Relaxed structures from a DFT study of these cases:
- P on Al's site in Al (Fm-3m)
- interstitial P in Al (Fm-3m)

They can include metastable forms and reference structures, such as a clean host or a free molecule. Learned potentials proposed many of the starting structures, and made any amorphous part.

A periodic cell (216 Al and 1 P atoms), relaxed in r2SCAN:
217
Lattice="0 11.9864 11.9864 11.9864 0 11.9864 11.9864 11.9864 0" pbc="T T T"
Al 7.991 7.991 0
Al 6.016 4.03 1.997
Al 4.03 6.016 1.997
Al 7.999 6.001 1.999
Al 6.001 7.999 1.999
Al 9.981 7.983 1.999
Al 7.983 9.981 1.999
Al 11.952 9.966 1.997
Al 9.966 11.952 1.997
P 1.998 1.998 2.645
Al 6.004 1.998 4.004
Al 4.001 4.001 4.041
Al 1.998 6.004 4.004
Al 5.997 5.997 3.997
Al 7.991 7.991 3.996
Al 9.985 9.985 3.997
Al 13.984 9.978 4.004
Al 11.981 11.981 4.041
Al 15.987 11.981 4.041
Al 9.978 13.984 4.004
Al 11.981 15.987 4.041
Al 13.984 13.984 4.87
Al 6.026 4.02 6.005
Al 4.02 6.026 6.005
Al 7.997 5.999 5.991
Al 5.999 7.997 5.991
Al 9.983 7.985 5.991
Al 7.985 9.983 5.991
Al 11.962 9.956 6.005
Al 9.956 11.962 6.005
Al 4.192 1.998 6.122
Al 1.998 4.192 6.122
Al 13.984 11.79 6.122
Al 11.79 13.984 6.122
Al 6.049 1.998 8.047
Al 4.017 4.017 8.028
Al 8.003 4.003 7.994
Al 1.998 6.049 8.047
Al 6 6 8
Al 9.986 5.996 7.985
Al 4.003 8.003 7.994
Al 7.991 7.991 7.99
Al 11.979 7.979 7.994
Al 13.984 9.933 8.047
Al 5.996 9.986 7.985
Al 9.982 9.982 8
Al 7.979 11.979 7.994
Al 11.965 11.965 8.028
Al 16.003 11.965 8.028
Al 9.933 13.984 8.047
Al 13.984 13.984 7.959
Al 11.965 16.003 8.028
Al 7.989 1.998 9.986
Al 6.001 4.002 10.003
Al 9.985 4.002 9.974
Al 4.002 6.001 10.003
Al 7.991 5.995 9.99
Al 11.98 5.997 9.974
Al 1.998 7.989 9.986
Al 5.995 7.991 9.99
Al 9.986 7.99 9.99
Al 13.984 7.993 9.986
Al 17.982 7.99 9.99
Al 4.002 9.985 9.974
Al 7.99 9.986 9.99
Al 11.98 9.981 10.003
Al 15.988 9.981 10.003
Al 19.978 9.986 9.99
Al 5.997 11.98 9.974
Al 9.981 11.98 10.003
Al 13.984 11.989 9.994
Al 17.987 11.98 10.003
Al 7.993 13.984 9.986
Al 11.989 13.984 9.994
Al 15.979 13.984 9.994
Al 9.981 15.988 10.003
Al 13.984 15.979 9.994
Al 7.99 17.982 9.99
Al 11.98 17.987 10.003
Al 9.986 19.978 9.99
Al 9.927 1.998 11.919
Al 11.98 4.002 11.949
Al 13.984 6.055 11.919
Al 1.998 9.927 11.919
Al 4.002 11.98 11.949
Al 6.055 13.984 11.919
Al 7.982 4.004 11.986
Al 9.986 5.996 11.981
Al 4.004 7.982 11.986
Al 7.991 7.991 11.986
Al 11.978 8 11.986
Al 15.991 8 11.986
Al 5.996 9.986 11.981
Al 9.988 9.988 11.992
Al 13.984 9.99 11.99
Al 17.981 9.988 11.992
Al 8 11.978 11.986
Al 11.987 11.987 11.99
Al 15.981 11.987 11.99
Al 19.968 11.978 11.986
Al 9.99 13.984 11.99
Al 13.984 13.984 11.989
Al 17.978 13.984 11.99
Al 8 15.991 11.986
Al 11.987 15.981 11.99
Al 15.981 15.981 11.99
Al 9.988 17.981 11.992
Al 13.984 17.978 11.99
Al 17.981 17.981 11.992
Al 11.978 19.968 11.986
Al 13.984 4.236 13.863
Al 4.236 13.984 13.863
Al 23.732 13.984 13.863
Al 13.984 23.732 13.863
Al 9.966 4.03 13.983
Al 7.983 6.001 13.985
Al 11.952 6.016 13.983
Al 6.001 7.983 13.985
Al 9.981 7.999 13.985
Al 13.984 7.984 13.981
Al 4.03 9.966 13.983
Al 7.999 9.981 13.985
Al 11.989 9.99 13.984
Al 15.98 9.99 13.984
Al 6.016 11.952 13.983
Al 9.99 11.989 13.984
Al 13.984 11.986 13.983
Al 17.978 11.989 13.984
Al 7.984 13.984 13.981
Al 11.986 13.984 13.983
Al 15.982 13.984 13.983
Al 19.984 13.984 13.981
Al 9.99 15.98 13.984
Al 13.984 15.982 13.983
Al 17.978 15.98 13.984
Al 11.989 17.978 13.984
Al 15.98 17.978 13.984
Al 13.984 19.984 13.981
Al 9.985 5.997 15.983
Al 7.991 7.991 15.983
Al 11.986 7.999 15.98
Al 15.983 7.999 15.98
Al 5.997 9.985 15.983
Al 9.991 9.991 15.98
Al 13.984 9.988 15.977
Al 17.977 9.991 15.98
Al 7.999 11.986 15.98
Al 11.986 11.986 15.977
Al 15.982 11.986 15.977
Al 19.97 11.986 15.98
Al 9.988 13.984 15.977
Al 13.984 13.984 15.975
Al 17.98 13.984 15.977
Al 7.999 15.983 15.98
Al 11.986 15.982 15.977
Al 15.982 15.982 15.977
Al 19.97 15.983 15.98
Al 9.991 17.977 15.98
Al 13.984 17.98 15.977
Al 17.977 17.977 15.98
Al 11.986 19.97 15.98
Al 15.983 19.97 15.98
Al 9.983 7.997 17.977
Al 13.984 7.998 17.982
Al 7.997 9.983 17.977
Al 11.986 9.991 17.975
Al 15.983 9.991 17.975
Al 9.991 11.986 17.975
Al 13.984 11.988 17.965
Al 17.977 11.986 17.975
Al 7.998 13.984 17.982
Al 11.988 13.984 17.965
Al 15.981 13.984 17.965
Al 19.97 13.984 17.982
Al 9.991 15.983 17.975
Al 13.984 15.981 17.965
Al 17.977 15.983 17.975
Al 21.943 16.006 17.992
Al 11.986 17.977 17.975
Al 15.983 17.977 17.975
Al 19.972 17.986 17.977
Al 23.948 18.012 17.992
Al 13.984 19.97 17.982
Al 17.986 19.972 17.977
Al 16.006 21.943 17.992
Al 18.012 23.948 17.992
Al 11.979 8.003 19.98
Al 9.986 9.986 19.972
Al 13.984 9.988 19.965
Al 8.003 11.979 19.98
Al 11.986 11.986 19.959
Al 15.982 11.986 19.959
Al 9.988 13.984 19.965
Al 13.984 13.984 19.951
Al 17.98 13.984 19.965
Al 11.986 15.982 19.959
Al 15.982 15.982 19.959
Al 19.965 15.99 19.98
Al 13.984 17.98 19.965
Al 17.982 17.982 19.972
Al 21.968 17.987 19.987
Al 15.99 19.965 19.98
Al 19.977 19.977 19.976
Al 17.987 21.968 19.987
Al 13.984 11.977 21.937
Al 11.977 13.984 21.937
Al 15.991 13.984 21.937
Al 13.984 15.991 21.937
Al 11.98 9.985 21.96
Al 9.985 11.98 21.96
Al 17.983 15.988 21.96
Al 15.988 17.983 21.96
Al 11.98 11.98 23.935
Al 13.984 13.984 23.879
Al 15.989 15.989 23.935
Al 17.982 17.982 23.968
Al 21.973 21.973 23.968

A periodic cell (215 Al and 1 P atoms), relaxed in r2SCAN:
216
Lattice="0 11.9864 11.9864 11.9864 0 11.9864 11.9864 11.9864 0" pbc="T T T"
P 0 0 0
Al 1.99 1.99 0
Al 3.99 3.99 0
Al 5.993 5.993 0
Al 7.996 7.996 0
Al 9.997 9.997 0
Al 1.99 0 1.99
Al 0 1.99 1.99
Al 3.994 1.998 1.998
Al 1.998 3.994 1.998
Al 9.988 7.993 1.998
Al 7.993 9.988 1.998
Al 11.986 9.997 1.99
Al 9.997 11.986 1.99
Al 3.99 0 3.99
Al 1.998 1.998 3.994
Al 0 3.99 3.99
Al 3.997 3.997 3.997
Al 7.992 3.995 3.995
Al 5.993 5.993 3.994
Al 3.995 7.992 3.995
Al 7.99 7.99 3.997
Al 11.986 7.996 3.99
Al 9.988 9.988 3.994
Al 13.984 9.988 3.994
Al 7.996 11.986 3.99
Al 11.986 11.986 3.982
Al 9.988 13.984 3.994
Al 5.993 0 5.993
Al 5.993 3.994 5.993
Al 0 5.993 5.993
Al 3.994 5.993 5.993
Al 7.992 5.993 5.993
Al 11.986 5.993 5.993
Al 5.993 7.992 5.993
Al 9.99 7.992 5.993
Al 13.982 7.992 5.993
Al 7.992 9.99 5.993
Al 11.986 9.99 5.99
Al 15.981 9.99 5.993
Al 5.993 11.986 5.993
Al 9.99 11.986 5.99
Al 13.983 11.986 5.99
Al 7.992 13.982 5.993
Al 11.986 13.983 5.99
Al 15.981 13.982 5.993
Al 9.99 15.981 5.993
Al 13.982 15.981 5.993
Al 7.996 0 7.996
Al 9.988 1.998 7.993
Al 3.995 3.995 7.992
Al 7.99 3.997 7.99
Al 11.986 3.99 7.996
Al 5.993 5.993 7.992
Al 9.99 5.993 7.992
Al 13.982 5.993 7.992
Al 0 7.996 7.996
Al 3.997 7.99 7.99
Al 7.992 7.992 7.992
Al 11.986 7.992 7.992
Al 15.981 7.992 7.992
Al 1.998 9.988 7.993
Al 5.993 9.99 7.992
Al 9.989 9.989 7.991
Al 13.984 9.989 7.991
Al 17.98 9.99 7.992
Al 3.99 11.986 7.996
Al 7.992 11.986 7.992
Al 11.986 11.986 7.987
Al 15.981 11.986 7.992
Al 5.993 13.982 7.992
Al 9.989 13.984 7.991
Al 13.984 13.984 7.991
Al 17.98 13.982 7.992
Al 7.992 15.981 7.992
Al 11.986 15.981 7.992
Al 9.99 17.98 7.992
Al 13.982 17.98 7.992
Al 9.997 0 9.997
Al 7.993 1.998 9.988
Al 11.986 1.99 9.997
Al 9.988 3.994 9.988
Al 13.984 3.994 9.988
Al 7.992 5.993 9.99
Al 11.986 5.99 9.99
Al 15.981 5.993 9.99
Al 1.998 7.993 9.988
Al 5.993 7.992 9.99
Al 9.989 7.991 9.989
Al 13.984 7.991 9.989
Al 17.98 7.992 9.99
Al 0 9.997 9.997
Al 3.994 9.988 9.988
Al 7.991 9.989 9.989
Al 11.986 9.988 9.988
Al 15.982 9.989 9.989
Al 19.979 9.988 9.988
Al 1.99 11.986 9.997
Al 5.99 11.986 9.99
Al 9.988 11.986 9.988
Al 13.985 11.986 9.988
Al 17.983 11.986 9.99
Al 3.994 13.984 9.988
Al 7.991 13.984 9.989
Al 11.986 13.985 9.988
Al 15.982 13.984 9.989
Al 5.993 15.981 9.99
Al 9.989 15.982 9.989
Al 13.984 15.982 9.989
Al 17.98 15.981 9.99
Al 7.992 17.98 9.99
Al 11.986 17.983 9.99
Al 15.981 17.98 9.99
Al 9.988 19.979 9.988
Al 9.997 1.99 11.986
Al 7.996 3.99 11.986
Al 11.986 3.982 11.986
Al 5.993 5.993 11.986
Al 9.99 5.99 11.986
Al 13.983 5.99 11.986
Al 3.99 7.996 11.986
Al 7.992 7.992 11.986
Al 11.986 7.987 11.986
Al 15.981 7.992 11.986
Al 1.99 9.997 11.986
Al 5.99 9.99 11.986
Al 9.988 9.988 11.986
Al 13.985 9.988 11.986
Al 17.983 9.99 11.986
Al 3.982 11.986 11.986
Al 7.987 11.986 11.986
Al 11.986 11.986 11.986
Al 15.985 11.986 11.986
Al 19.991 11.986 11.986
Al 5.99 13.983 11.986
Al 9.988 13.985 11.986
Al 13.985 13.985 11.986
Al 17.983 13.983 11.986
Al 7.992 15.981 11.986
Al 11.986 15.985 11.986
Al 15.981 15.981 11.986
Al 9.99 17.983 11.986
Al 13.983 17.983 11.986
Al 11.986 19.991 11.986
Al 9.988 3.994 13.984
Al 7.992 5.993 13.982
Al 11.986 5.99 13.983
Al 15.981 5.993 13.982
Al 5.993 7.992 13.982
Al 9.989 7.991 13.984
Al 13.984 7.991 13.984
Al 17.98 7.992 13.982
Al 3.994 9.988 13.984
Al 7.991 9.989 13.984
Al 11.986 9.988 13.985
Al 15.982 9.989 13.984
Al 5.99 11.986 13.983
Al 9.988 11.986 13.985
Al 13.985 11.986 13.985
Al 17.983 11.986 13.983
Al 7.991 13.984 13.984
Al 11.986 13.985 13.985
Al 15.982 13.984 13.984
Al 19.979 13.984 13.984
Al 5.993 15.981 13.982
Al 9.989 15.982 13.984
Al 13.984 15.982 13.984
Al 17.98 15.981 13.982
Al 7.992 17.98 13.982
Al 11.986 17.983 13.983
Al 15.981 17.98 13.982
Al 13.984 19.979 13.984
Al 9.99 5.993 15.981
Al 13.982 5.993 15.981
Al 7.992 7.992 15.981
Al 11.986 7.992 15.981
Al 5.993 9.99 15.981
Al 9.989 9.989 15.982
Al 13.984 9.989 15.982
Al 17.98 9.99 15.981
Al 7.992 11.986 15.981
Al 11.986 11.986 15.985
Al 15.981 11.986 15.981
Al 5.993 13.982 15.981
Al 9.989 13.984 15.982
Al 13.984 13.984 15.982
Al 17.98 13.982 15.981
Al 11.986 15.981 15.981
Al 15.981 15.981 15.981
Al 19.976 15.983 15.983
Al 9.99 17.98 15.981
Al 13.982 17.98 15.981
Al 17.98 17.98 15.981
Al 15.983 19.976 15.983
Al 9.99 7.992 17.98
Al 13.982 7.992 17.98
Al 7.992 9.99 17.98
Al 11.986 9.99 17.983
Al 15.981 9.99 17.98
Al 9.99 11.986 17.983
Al 13.983 11.986 17.983
Al 7.992 13.982 17.98
Al 11.986 13.983 17.983
Al 15.981 13.982 17.98
Al 9.99 15.981 17.98
Al 13.982 15.981 17.98
Al 17.98 15.981 17.98
Al 15.981 17.98 17.98
Al 19.978 17.98 17.98
Al 17.98 19.978 17.98
Al 9.988 9.988 19.979
Al 11.986 11.986 19.991
Al 13.984 13.984 19.979
Al 15.983 15.983 19.976
Al 17.98 17.98 19.978
Al 19.976 19.976 19.976
